Relaxed structures from a DFT study of an ordered monolayer of the thiol C10H5F17S (R-SH → RS* + H*, R = 1H,1H,2H,2H-perfluorodecyl, H* on a surface anion) on bare monoclinic HfO2(001)

They can include metastable forms, forms that only their symmetry keeps from distorting, and reference structures, such as a clean host or a free molecule. Many lattices were held, and may come from another functional. Learned potentials proposed many of the starting structures, and made any amorphous part.

A slab (10 C, 17 F, 5 H, 8 Hf, 16 O and 1 S atoms), relaxed in rev-vdW-DF2 with the first 6 atoms held:
57
Lattice="5.0895 0 0 0 5.1842 0 0 0 42" pbc="T T F"
O 4.043 3.686 1
O 1.29 1.035 1.263
Hf 2.806 4.949 1.895
Hf 0.106 2.399 2.099
O 1.55 3.67 2.667
O 3.633 1.3 2.998
O 3.94 3.969 3.57
O 0.853 1.622 4.024
Hf 2.485 2.807 4.459
Hf 4.746 0.215 4.832
O 1.272 4.211 5.251
O 3.168 1.291 5.752
O 3.619 3.821 6.151
O 0.402 0.916 6.732
Hf 2.083 4.955 7.077
Hf 4.304 2.362 7.497
O 0.891 3.505 7.85
O 2.774 1.25 8.403
O 3.213 3.908 8.77
O 5.062 1.722 9.441
Hf 1.611 2.88 9.759
Hf 3.948 0.145 10.033
O 0.504 4.33 10.454
O 2.437 1.336 10.945
H 2.239 1.187 11.89
H 4.914 2.556 12.067
S 2.982 4.027 12.056
C 4.189 2.893 12.824
H 3.632 2.021 13.197
H 0.622 4.233 13.637
C 4.893 3.586 13.993
F 1.362 1.8 14.377
H 4.176 4.213 14.543
C 0.369 2.578 14.974
F 4.477 1.695 15.377
F 2.139 3.881 15.849
C 0.979 3.262 16.244
F 0.096 4.226 16.646
F 2.162 1.372 17.077
C 1.284 2.34 17.476
F 0.12 1.75 17.871
F 3.068 3.671 18.343
C 1.886 3.102 18.717
F 1.012 4.089 19.074
F 3.035 1.221 19.64
C 2.144 2.198 19.981
F 0.968 1.615 20.349
F 3.892 3.568 20.869
C 2.712 2.981 21.223
F 1.82 3.957 21.57
F 3.883 1.129 22.188
C 2.968 2.096 22.491
F 1.801 1.499 22.872
F 4.679 3.495 23.459
C 3.513 2.874 23.738
F 2.62 3.79 24.171
F 3.726 1.976 24.728

A slab (10 C, 17 F, 5 H, 8 Hf, 16 O and 1 S atoms), relaxed in rev-vdW-DF2 with the first 6 atoms held:
57
Lattice="5.0895 0 0 0 5.1842 0 0 0 42" pbc="T T F"
O 4.043 3.686 1
O 1.29 1.035 1.263
Hf 2.806 4.949 1.895
Hf 0.106 2.399 2.099
O 1.55 3.67 2.667
O 3.633 1.3 2.998
O 3.937 3.968 3.576
O 0.862 1.607 4.012
Hf 2.483 2.8 4.461
Hf 4.744 0.22 4.83
O 1.253 4.184 5.277
O 3.175 1.29 5.735
O 3.615 3.828 6.16
O 0.423 0.952 6.718
Hf 2.072 4.944 7.082
Hf 4.34 2.393 7.501
O 0.864 3.562 7.927
O 2.77 1.283 8.361
O 3.208 3.918 8.788
O 5.066 1.715 9.453
Hf 1.709 2.739 9.797
Hf 3.832 0.22 10.044
O 0.522 4.339 10.57
O 2.435 1.286 10.904
H 0.939 4.676 11.397
S 2.984 3.964 12.041
H 4.82 2.361 12.113
C 4.055 2.711 12.826
H 3.405 1.865 13.089
H 0.443 4.007 13.796
C 4.699 3.335 14.065
F 1.135 1.522 14.444
H 3.954 3.935 14.607
C 0.138 2.291 15.031
F 4.224 1.415 15.391
F 1.892 3.581 15.948
C 0.726 2.957 16.321
F 4.927 3.917 16.724
F 1.9 1.06 17.15
C 1.017 2.024 17.546
F 4.937 1.431 17.92
F 2.791 3.348 18.441
C 1.606 2.776 18.799
F 0.728 3.76 19.156
F 2.753 0.894 19.723
C 1.854 1.865 20.059
F 0.676 1.275 20.413
F 3.593 3.228 20.97
C 2.407 2.644 21.31
F 1.515 3.621 21.651
F 3.566 0.789 22.285
C 2.649 1.757 22.58
F 1.478 1.162 22.949
F 4.349 3.158 23.565
C 3.182 2.533 23.833
F 2.284 3.446 24.261
F 3.391 1.635 24.824

A slab (10 C, 17 F, 5 H, 8 Hf, 16 O and 1 S atoms), relaxed in rev-vdW-DF2 with the first 6 atoms held:
57
Lattice="5.0895 0 0 0 5.1842 0 0 0 42" pbc="T T F"
O 4.043 3.686 1
O 1.29 1.035 1.263
Hf 2.806 4.949 1.895
Hf 0.106 2.399 2.099
O 1.55 3.67 2.667
O 3.633 1.3 2.998
O 3.941 3.97 3.57
O 0.851 1.626 4.028
Hf 2.486 2.808 4.459
Hf 4.746 0.214 4.833
O 1.279 4.22 5.243
O 3.167 1.293 5.755
O 3.622 3.821 6.148
O 0.393 0.901 6.742
Hf 2.085 4.954 7.076
Hf 4.303 2.361 7.495
O 0.91 3.477 7.823
O 2.769 1.25 8.409
O 3.222 3.913 8.77
O 5.053 1.74 9.444
Hf 1.614 2.878 9.74
Hf 3.948 0.155 10.039
O 0.542 4.369 10.402
O 2.446 1.367 10.955
H 2.273 1.239 11.908
S 3.059 4.068 12.119
H 0.214 3.238 12.242
H 4.135 1.955 12.678
C 4.391 3.018 12.813
C 4.711 3.288 14.28
H 0.562 2.761 14.508
H 4.896 4.357 14.467
F 2.967 1.714 14.806
C 3.66 2.822 15.281
F 2.718 3.8 15.52
F 0.01 1.304 16.361
C 4.34 2.418 16.629
F 0.087 3.447 16.97
F 2.513 1.158 17.481
C 3.42 2.108 17.856
F 2.76 3.255 18.19
F 4.758 0.381 18.812
C 4.194 1.582 19.124
F 0.092 2.478 19.422
F 2.31 0.498 20.104
C 3.303 1.386 20.406
F 2.747 2.585 20.743
F 4.654 4.825 21.334
C 4.09 0.842 21.655
F 5.081 1.732 21.962
F 2.237 4.907 22.676
C 3.218 0.635 22.94
F 2.644 1.82 23.295
F 4.587 4.105 23.944
C 4.005 0.114 24.192
F 4.953 0.996 24.574
F 3.123 5.145 25.206

A slab (20 C, 34 F, 10 H, 24 Hf, 48 O and 2 S atoms), relaxed in rev-vdW-DF2 with the first 18 atoms held:
138
Lattice="-10.179 5.1842 0 -5.0895 -5.1842 0 0 0 42" pbc="T T F"
O -11.226 -1.498 1
O -6.136 -1.498 1
O -11.226 3.686 1
O -13.978 1.035 1.263
O -8.889 1.035 1.263
O -3.799 1.035 1.263
Hf -12.462 -0.235 1.895
Hf -7.373 -0.235 1.895
Hf -2.283 -0.235 1.895
Hf -4.983 -2.785 2.099
Hf -10.072 2.399 2.099
Hf -4.983 2.399 2.099
O -8.629 -1.515 2.667
O -3.539 -1.515 2.667
O -8.629 3.67 2.667
O -6.546 -3.885 2.998
O -11.635 1.299 2.998
O -6.546 1.299 2.998
O -11.326 -1.226 3.57
O -6.25 -1.214 3.597
O -11.339 3.973 3.576
O -4.232 -3.566 4.003
O -9.303 1.598 3.998
O -4.226 1.601 4.007
Hf -7.701 -2.387 4.479
Hf -2.626 -2.364 4.458
Hf -7.693 2.802 4.459
Hf -5.449 -4.945 4.824
Hf -10.507 0.211 4.817
Hf -5.43 0.222 4.846
O -8.918 4.215 5.229
O -8.929 -1.021 5.303
O -3.853 -1.002 5.295
O -7.01 -3.888 5.742
O -12.085 1.297 5.725
O -7 1.291 5.759
O -11.652 -1.361 6.157
O -6.567 -1.354 6.226
O -1.498 -1.339 6.154
O -4.659 -4.208 6.696
O -9.744 0.959 6.667
O -4.636 0.988 6.71
Hf -13.203 -0.232 7.043
Hf -8.102 -0.226 7.108
Hf -3.016 -0.229 7.126
Hf -11.002 2.354 7.422
Hf -5.85 2.374 7.52
Hf -5.829 -2.809 7.568
O -9.351 3.532 7.79
O -4.212 -1.607 7.98
O -9.368 -1.546 7.997
O -12.508 1.255 8.339
O -7.293 -4.009 8.405
O -7.378 1.25 8.405
O -1.832 -1.353 8.846
O -12.121 -1.275 8.766
O -7.021 -1.277 8.892
O -10.136 1.581 9.289
O -5.023 1.644 9.4
O -5.015 -3.528 9.466
Hf -8.605 2.816 9.609
Hf -3.399 -2.377 9.915
Hf -8.692 -2.191 9.907
Hf -1.076 0.116 10.049
Hf -11.42 0.254 9.976
Hf -6.167 0.129 10.108
O -9.575 4.242 10.496
O -4.627 -0.94 10.619
O -10.003 -0.959 10.696
O -7.638 -3.743 10.922
O -12.657 1.344 10.995
O -7.406 1.753 10.97
H -2.664 1.277 11.88
H -7.571 1.723 11.933
S -2.066 -1.056 12.118
S -7.449 -0.939 12.114
H -10.43 2.528 12.16
H -5.609 -2.534 12.326
C -10.984 3.084 12.929
C -6.283 -2.02 13.026
H -9.534 4.695 13.095
H -4.785 -0.524 13.453
F -8.208 2.464 13.531
H -6.886 -2.766 13.57
H -11.523 2.363 13.56
C -10.045 3.971 13.752
C -5.493 -1.159 14.008
F -3.807 -2.82 14.355
F -12.354 -0.363 14.382
C -8.973 3.175 14.465
H -10.609 4.537 14.51
H -6.173 -0.509 14.583
C -4.702 -1.986 15.001
F -3.257 -0.111 15.291
F -9.499 2.232 15.315
C -7.978 4.059 15.275
F -6.501 2.183 15.52
F -9.94 -0.962 15.599
F -5.538 -2.808 15.735
C -3.928 -1.076 16.01
F -13.801 -0.288 16.07
F -12.041 2.976 16.102
C -6.969 3.281 16.19
C -10.823 -1.043 16.641
F -4.867 -0.448 16.779
C -2.873 -1.784 16.922
F -11.255 0.212 16.956
F -7.786 -1.613 17.221
F -7.638 2.861 17.302
F -1.653 0.2 17.438
F -3.44 -2.869 17.524
F -4.866 2.19 17.699
C -10.08 -1.646 17.882
F -8.682 0.297 17.91
C -2.253 -0.874 18.041
C -8.648 -1.051 18.122
F -10.528 2.84 18.191
F -3.256 -0.425 18.847
F -14.671 -0.012 18.937
F -10.837 -1.416 18.993
C -11.368 3.593 18.955
F -5.874 -2.041 19.083
F -6.217 0.125 19.314
C -8.114 -1.313 19.572
C -6.576 -1.103 19.753
F -12.033 2.767 19.817
C -10.496 4.607 19.779
F -8.397 -2.602 19.925
F -1.126 0.405 20.276
F -8.745 -0.464 20.432
F -9.151 2.788 20.566
F -12.66 -0.192 20.721
C -9.729 3.956 20.977
F -6.277 -1.202 21.067
C -13.689 -0.328 21.582
F -14.174 0.898 21.886
F -10.617 3.684 21.975
F -13.231 -0.911 22.712

A slab (20 C, 34 F, 10 H, 24 Hf, 48 O and 2 S atoms), relaxed in rev-vdW-DF2 with the first 18 atoms held:
138
Lattice="-10.179 5.1842 0 -5.0895 -5.1842 0 0 0 42" pbc="T T F"
O -11.226 -1.498 1
O -6.136 -1.498 1
O -11.226 3.686 1
O -13.978 1.035 1.263
O -8.889 1.035 1.263
O -3.799 1.035 1.263
Hf -12.462 -0.235 1.895
Hf -7.373 -0.235 1.895
Hf -2.283 -0.235 1.895
Hf -4.983 -2.785 2.099
Hf -10.072 2.399 2.099
Hf -4.983 2.399 2.099
O -8.629 -1.515 2.667
O -3.539 -1.515 2.667
O -8.629 3.67 2.667
O -6.546 -3.885 2.998
O -11.635 1.299 2.998
O -6.546 1.299 2.998
O -11.337 -1.211 3.572
O -6.256 -1.213 3.584
O -11.327 3.953 3.573
O -4.206 -3.601 3.988
O -9.297 1.574 3.992
O -4.222 1.606 3.983
Hf -7.715 -2.373 4.464
Hf -2.605 -2.387 4.462
Hf -7.699 2.799 4.466
Hf -5.414 -4.978 4.819
Hf -10.529 0.22 4.841
Hf -5.435 0.239 4.817
O -3.836 -0.98 5.232
O -8.954 4.127 5.326
O -8.984 -1.055 5.351
O -6.984 -3.894 5.723
O -7.003 1.291 5.747
O -12.097 1.276 5.755
O -11.653 -1.351 6.136
O -1.485 -1.372 6.164
O -6.611 -1.347 6.166
O -4.636 -4.21 6.648
O -4.6 1.035 6.643
O -9.703 1.06 6.686
Hf -13.176 -0.215 7.092
Hf -8.126 -0.224 7.123
Hf -3.03 -0.242 7.054
Hf -5.9 -2.844 7.431
Hf -5.86 2.366 7.506
Hf -10.933 2.406 7.557
O -4.278 -1.646 7.778
O -9.46 3.77 8.086
O -9.567 -1.277 8.171
O -7.422 -3.934 8.354
O -7.267 1.145 8.363
O -12.415 1.23 8.435
O -12.124 -1.402 8.649
O -7.001 -1.369 8.83
O -1.954 -1.294 8.767
O -5.043 -3.644 9.289
O -10.01 1.619 9.448
O -4.96 1.644 9.35
Hf -3.537 -2.37 9.648
Hf -10.778 -0.225 9.73
Hf -8.369 -2.544 9.945
Hf -8.632 3.135 9.921
Hf -1.165 0.141 10.015
Hf -6.201 0.169 10.023
O -4.554 -0.909 10.371
O -9.512 -1.176 10.824
O -7.419 1.719 10.923
O -9.938 4.242 10.86
O -7.499 -3.955 11.042
O -12.366 -0.643 10.993
H -12.723 0.022 11.626
H -7.12 1.982 11.82
S -12.483 2.367 11.795
S -6.729 -1.049 12.167
H -8.779 0.2 12.615
H -4.168 -1.684 12.892
H -2.311 -0.04 12.953
C -3.17 -2.018 13.21
C -8.111 -0.44 13.205
H -8.69 -1.332 13.483
F -6.44 2.119 13.54
C -2.325 -0.844 13.706
F -8.638 2.317 13.801
H -1.285 -1.166 13.89
H -3.279 -2.789 13.987
C -7.51 1.756 14.375
F -6.839 -3.389 14.512
C -7.649 0.255 14.495
F -12.823 -0.553 14.823
F -4.134 0.268 14.815
H -6.694 -0.154 14.86
C -2.858 -0.253 14.991
F -10.723 -1.048 15.321
H -8.401 0.083 15.283
C -1.961 0.901 15.53
C -12.022 -1.198 15.723
C -7.275 2.458 15.743
F -0.747 0.363 15.878
F -2.952 -1.217 15.975
F -11.475 1.541 16.227
F -8.533 -2.573 16.28
F -6.254 1.806 16.376
F -8.424 2.302 16.475
F -5.689 -2.098 16.664
C -7.624 -3.484 16.752
C -12.221 -0.525 17.139
F -13.538 -0.206 17.276
C -11.365 0.766 17.349
F -10.066 0.381 17.503
C -6.527 -2.706 17.557
F -3.175 0.85 17.602
F -7.496 -0.538 17.761
F -10.662 3.56 17.852
F -11.876 -1.421 18.109
F -5.815 -3.599 18.304
F -13.011 2.168 18.374
C -7.108 -1.608 18.517
C -11.787 1.614 18.606
F -4.853 -0.986 18.988
C -10.793 2.77 18.956
F -8.2 -2.111 19.162
F -6.221 1.253 19.301
F -9.577 2.246 19.286
C -6.072 -1.109 19.586
F -11.876 0.773 19.679
F -2.172 -0.814 19.852
C -11.22 3.696 20.141
C -6.445 0.273 20.221
F -10.227 4.591 20.354
F -5.986 -2.043 20.579
F -7.77 0.266 20.556
F -4.303 0.566 21.256
F -11.41 2.98 21.271
C -5.631 0.65 21.501
F -5.93 1.922 21.845
F -5.941 -0.159 22.536

A slab (20 C, 34 F, 10 H, 24 Hf, 48 O and 2 S atoms), relaxed in rev-vdW-DF2 with the first 18 atoms held:
138
Lattice="-10.179 5.1842 0 -5.0895 -5.1842 0 0 0 42" pbc="T T F"
O -11.226 -1.498 1
O -6.136 -1.498 1
O -11.226 3.686 1
O -13.978 1.035 1.263
O -8.889 1.035 1.263
O -3.799 1.035 1.263
Hf -12.462 -0.235 1.895
Hf -7.373 -0.235 1.895
Hf -2.283 -0.235 1.895
Hf -4.983 -2.785 2.099
Hf -10.072 2.399 2.099
Hf -4.983 2.399 2.099
O -8.629 -1.515 2.667
O -3.539 -1.515 2.667
O -8.629 3.67 2.667
O -6.546 -3.885 2.998
O -11.635 1.299 2.998
O -6.546 1.299 2.998
O -11.338 -1.208 3.587
O -6.247 -1.215 3.57
O -11.325 3.959 3.568
O -4.209 -3.591 3.997
O -9.323 1.611 4.018
O -4.234 1.621 4.002
Hf -7.714 -2.363 4.453
Hf -2.599 -2.385 4.459
Hf -7.697 2.801 4.477
Hf -5.411 -4.979 4.819
Hf -5.449 0.237 4.821
Hf -10.524 0.221 4.851
O -3.824 -0.972 5.218
O -8.936 -0.986 5.279
O -8.926 4.165 5.307
O -6.995 -3.893 5.721
O -12.103 1.289 5.784
O -7.014 1.296 5.75
O -6.59 -1.346 6.142
O -11.653 -1.357 6.185
O -1.468 -1.372 6.153
O -4.651 -4.223 6.671
O -9.75 0.974 6.739
O -4.661 0.963 6.677
Hf -3.02 -0.226 7.026
Hf -13.171 -0.214 7.1
Hf -8.115 -0.243 7.125
Hf -5.918 -2.831 7.414
Hf -5.852 2.358 7.545
Hf -10.949 2.376 7.553
O -4.271 -1.642 7.77
O -9.3 -1.648 7.934
O -9.377 3.662 7.998
O -7.426 -3.922 8.333
O -7.352 1.188 8.417
O -12.476 1.245 8.479
O -1.957 -1.267 8.737
O -12.053 -1.291 8.788
O -6.939 -1.34 8.827
O -5.066 -3.599 9.294
O -5.022 1.619 9.415
O -10.118 1.674 9.451
Hf -3.581 -2.315 9.597
Hf -8.462 -2.459 9.857
Hf -8.649 3.049 9.877
Hf -1.222 0.205 9.977
Hf -11.199 0.06 10.095
Hf -6.244 0.157 10.066
O -4.581 -0.929 10.471
O -9.679 -1.015 10.572
O -9.937 4.28 10.736
O -2.507 1.253 10.971
O -7.525 1.62 10.97
O -12.537 -0.903 11.346
S -12.169 2.237 11.523
H -13.207 -0.433 11.878
H -7.265 1.923 11.865
S -6.933 -1.193 12.121
H -8.948 0.104 12.549
H -2.762 -0.49 12.755
H -4.03 -2.668 12.89
C -2.946 -2.634 13.078
C -8.334 -0.59 13.136
H -8.957 -1.473 13.347
C -2.49 -1.24 13.517
H -1.39 -1.239 13.609
F -6.647 1.911 13.652
H -12.856 1.778 13.812
F -8.851 2.131 13.863
F -7.086 -3.858 14.389
C -7.742 1.527 14.437
C -7.909 0.026 14.479
F -4.367 -0.307 14.689
C -3.063 -0.753 14.833
H -6.976 -0.42 14.856
F -13.02 -0.814 14.973
H -8.692 -0.171 15.23
C -2.211 0.427 15.401
F -10.94 -1.358 15.511
F -3.088 -1.757 15.779
F -0.993 -0.086 15.778
C -7.532 2.164 15.84
C -12.252 -1.498 15.875
F -8.834 -3.087 16.121
F -11.687 1.204 16.371
F -6.534 1.474 16.468
F -8.697 1.997 16.545
F -5.997 -2.561 16.584
C -2.828 1.205 16.611
C -12.468 -0.85 17.296
C -6.858 -3.18 17.447
F -13.792 -0.559 17.433
F -3.466 0.33 17.438
C -11.634 0.458 17.517
F -7.819 -1.004 17.604
F -10.341 0.094 17.748
F -10.966 3.266 18.008
F -6.157 -4.058 18.222
F -7.02 3.432 18.255
C -7.494 -2.085 18.376
F -13.342 1.886 18.381
C -12.142 1.333 18.719
F -8.633 -2.584 18.939
F -5.284 -1.447 18.994
C -11.175 2.497 19.116
F -6.642 0.772 19.315
C -6.534 -1.602 19.517
F -9.984 1.982 19.539
F -12.316 0.513 19.798
F -2.616 -1.073 19.874
C -6.963 -0.243 20.167
C -11.685 3.444 20.251
F -8.315 -0.247 20.368
F -6.494 -2.56 20.49
F -10.711 4.345 20.516
F -4.94 -0.1 21.446
F -11.952 2.747 21.377
C -6.28 0.064 21.539
F -6.538 1.348 21.875
F -6.757 -0.739 22.512

A slab (10 C, 17 F, 5 H, 16 Hf, 32 O and 1 S atoms), relaxed in rev-vdW-DF2 with the first 12 atoms held:
81
Lattice="5.0895 0 0 0 10.3684 0 0 0 42" pbc="T T F"
O 4.043 3.686 1
O 4.043 8.87 1
O 1.29 1.035 1.263
O 1.29 6.219 1.263
Hf 2.806 4.949 1.895
Hf 2.806 10.133 1.895
Hf 0.106 2.399 2.099
Hf 0.106 7.583 2.099
O 1.55 3.67 2.667
O 1.55 8.854 2.667
O 3.633 1.3 2.998
O 3.633 6.484 2.998
O 3.931 3.964 3.574
O 3.92 9.151 3.595
O 0.885 1.572 3.974
O 0.886 6.769 3.973
Hf 2.476 2.795 4.46
Hf 2.459 7.999 4.483
Hf 4.746 0.229 4.834
Hf 4.751 5.415 4.811
O 1.223 4.155 5.288
O 1.183 9.304 5.357
O 3.189 1.291 5.732
O 3.199 6.485 5.738
O 3.606 3.834 6.154
O 3.557 9.028 6.198
O 0.509 1.068 6.624
O 0.494 6.237 6.631
Hf 2.066 4.94 7.072
Hf 2.043 10.159 7.136
Hf 4.349 2.395 7.494
Hf 4.296 7.537 7.494
O 0.817 3.655 7.99
O 0.565 9.068 8.132
O 2.986 1.142 8.364
O 2.789 6.397 8.363
O 3.195 3.87 8.765
O 3.08 8.946 8.813
O 0.286 1.531 9.318
O 0.097 6.708 9.268
Hf 4.414 10.23 9.727
Hf 1.625 2.978 9.866
Hf 1.643 7.835 9.853
Hf 3.881 5.34 10.085
O 0.322 4.188 10.644
O 0.511 9.155 10.811
O 2.769 6.745 11.01
S 2.727 0.932 11.366
O 2.77 4.037 11.366
H 2.127 4.556 11.89
H 4.755 1.479 12.612
C 3.684 1.426 12.86
F 3.603 8.786 12.886
H 3.355 2.447 13.1
F 0.386 9.719 13.662
C 4.13 9.524 13.923
C 3.442 0.501 14.058
H 2.369 0.334 14.22
F 0.567 7.137 14.212
F 3.542 6.466 14.27
H 3.85 0.981 14.961
C 4.515 7.134 14.959
F 0.896 4.634 15.097
C 4.04 8.619 15.189
F 2.739 8.594 15.614
F 3.881 4.214 15.666
C 5.045 4.801 16.076
F 1.394 2.197 16.195
F 4.798 9.189 16.182
C 4.795 6.342 16.286
F 0.807 6.867 16.895
F 4.409 1.986 16.962
F 3.717 6.497 17.11
C 0.556 2.501 17.233
C 0.457 4.058 17.37
F 1.7 4.519 17.689
F 1.175 0.436 18.202
F 4.69 4.338 18.396
C 1.082 1.75 18.504
F 2.3 2.195 18.876
F 0.225 1.903 19.535

A slab (10 C, 17 F, 5 H, 16 Hf, 32 O and 1 S atoms), relaxed in rev-vdW-DF2 with the first 12 atoms held:
81
Lattice="-5.0895 5.1842 0 -5.0895 -5.1842 0 0 0 42" pbc="T T F"
O -6.136 -1.498 1
O -6.136 3.686 1
O -8.889 1.035 1.263
O -3.799 1.035 1.263
Hf -7.373 -0.235 1.895
Hf -2.283 -0.235 1.895
Hf -4.983 -2.785 2.099
Hf -4.983 2.399 2.099
O -8.629 -1.515 2.667
O -3.539 -1.515 2.667
O -6.546 1.299 2.998
O -1.456 1.299 2.998
O -6.242 -1.223 3.579
O -6.25 3.973 3.586
O -4.23 -3.571 4.002
O -4.216 1.6 4
Hf -7.699 -2.378 4.473
Hf -2.622 -2.37 4.462
Hf -5.422 0.216 4.824
Hf -0.356 0.24 4.833
O -8.923 -0.974 5.249
O -3.853 -1.016 5.306
O -6.992 1.305 5.727
O -1.919 1.3 5.757
O -6.558 -1.353 6.185
O -1.504 -1.334 6.182
O -4.646 -4.195 6.691
O -4.651 0.971 6.676
Hf -8.104 -0.231 7.067
Hf -3.029 -0.223 7.127
Hf -5.911 2.355 7.447
Hf -5.815 -2.797 7.551
O -4.263 3.55 7.83
O -4.235 -1.575 8.012
O -7.374 1.229 8.337
O -2.266 1.237 8.428
O -7.018 -1.281 8.812
O -1.88 -1.303 8.895
O -5.029 1.579 9.3
O -4.996 -3.559 9.419
Hf -3.505 2.813 9.632
Hf -3.496 -2.296 9.986
Hf -6.296 0.251 10.016
Hf -1.058 0.128 10.095
O -4.511 4.224 10.532
O -4.844 -0.973 10.696
O -7.57 1.394 10.973
O -2.32 1.721 10.982
H -2.473 1.66 11.947
S -2.182 -0.937 12.152
H -5.625 2.472 12.225
H -9.507 -0.578 12.771
C -6.026 3.177 12.963
F -6.948 -1.154 13.299
F -3.533 2.077 13.562
C -4.919 4.039 13.571
H -6.561 2.596 13.73
C -3.866 3.224 14.289
H -5.328 4.761 14.294
C -7.623 -1.167 14.501
F -4.519 -2.005 14.606
F -7.931 0.125 14.833
F -5.195 0.066 15.055
F -6.645 -3.101 15.492
C -5.191 -1.223 15.502
F -4.315 2.771 15.508
C -6.673 -1.74 15.6
F -2.564 -0.353 15.685
F -2.375 -2.41 16.482
C -2.872 -1.164 16.74
F -7.19 -1.403 16.819
C -4.437 -1.266 16.876
F -5.157 5.013 16.982
F -4.732 -2.442 17.504
F -4.889 -0.229 17.64
C -2.184 -0.59 18.024
F -2.46 0.742 18.114
C -5.718 4.447 18.078
F -5.347 3.154 18.154
F -2.696 -1.234 19.116
F -0.173 -0.092 19.174

A slab (10 C, 17 F, 5 H, 16 Hf, 32 O and 1 S atoms), relaxed in rev-vdW-DF2 with the first 12 atoms held:
81
Lattice="5.0895 0 0 0 10.3684 0 0 0 42" pbc="T T F"
O 4.043 3.686 1
O 4.043 8.87 1
O 1.29 1.035 1.263
O 1.29 6.219 1.263
Hf 2.806 4.949 1.895
Hf 2.806 10.133 1.895
Hf 0.106 2.399 2.099
Hf 0.106 7.583 2.099
O 1.55 3.67 2.667
O 1.55 8.854 2.667
O 3.633 1.3 2.998
O 3.633 6.484 2.998
O 3.934 3.966 3.577
O 3.934 9.154 3.582
O 0.862 1.61 4.011
O 0.864 6.796 4
Hf 2.475 2.811 4.466
Hf 2.476 7.995 4.467
Hf 4.745 0.225 4.838
Hf 4.746 5.412 4.82
O 1.255 4.198 5.262
O 1.254 9.382 5.273
O 3.181 6.483 5.729
O 3.171 1.307 5.765
O 3.595 3.832 6.175
O 3.615 9.03 6.178
O 0.415 0.951 6.71
O 0.444 6.153 6.675
Hf 2.073 4.967 7.08
Hf 2.06 10.124 7.114
Hf 4.256 2.338 7.496
Hf 4.358 7.578 7.486
O 0.792 3.582 7.873
O 0.929 8.688 7.904
O 2.752 1.221 8.436
O 2.856 6.432 8.351
O 3.14 3.905 8.842
O 3.251 9.055 8.844
O 0.015 1.603 9.346
O 0.101 6.808 9.375
Hf 1.498 2.866 9.711
Hf 1.716 7.963 9.86
Hf 3.965 5.414 10.011
Hf 3.964 0.118 10.099
O 0.491 9.458 10.476
O 0.388 4.163 10.621
O 2.606 6.465 10.935
O 2.735 1.758 11.036
H 2.599 1.654 11.998
H 4.675 7.711 12.024
S 2.861 9.291 12.114
F 4.463 5.266 12.783
C 4.152 8.217 12.846
H 2.585 6.811 13.347
H 4.89 8.849 13.361
C 3.512 7.193 13.791
F 3.693 2.902 14.01
C 4.425 6.008 13.97
F 0.633 6.408 14.206
F 0.708 3.564 14.263
H 3.277 7.633 14.771
F 0.829 1.007 14.937
C 4.573 3.528 14.859
C 4.059 5 15.108
F 2.704 4.953 15.252
F 3.805 0.569 15.442
C 4.959 1.137 15.902
F 1.333 8.918 15.977
C 4.695 2.67 16.163
F 4.583 5.473 16.281
F 4.337 8.652 16.692
F 3.534 2.795 16.869
F 0.636 3.166 16.907
C 0.47 9.176 17.003
C 0.347 0.358 17.181
F 1.578 0.822 17.54
F 1.102 7.096 17.944
F 4.553 0.608 18.193
C 0.986 8.404 18.266
F 2.193 8.855 18.666
F 0.11 8.527 19.287
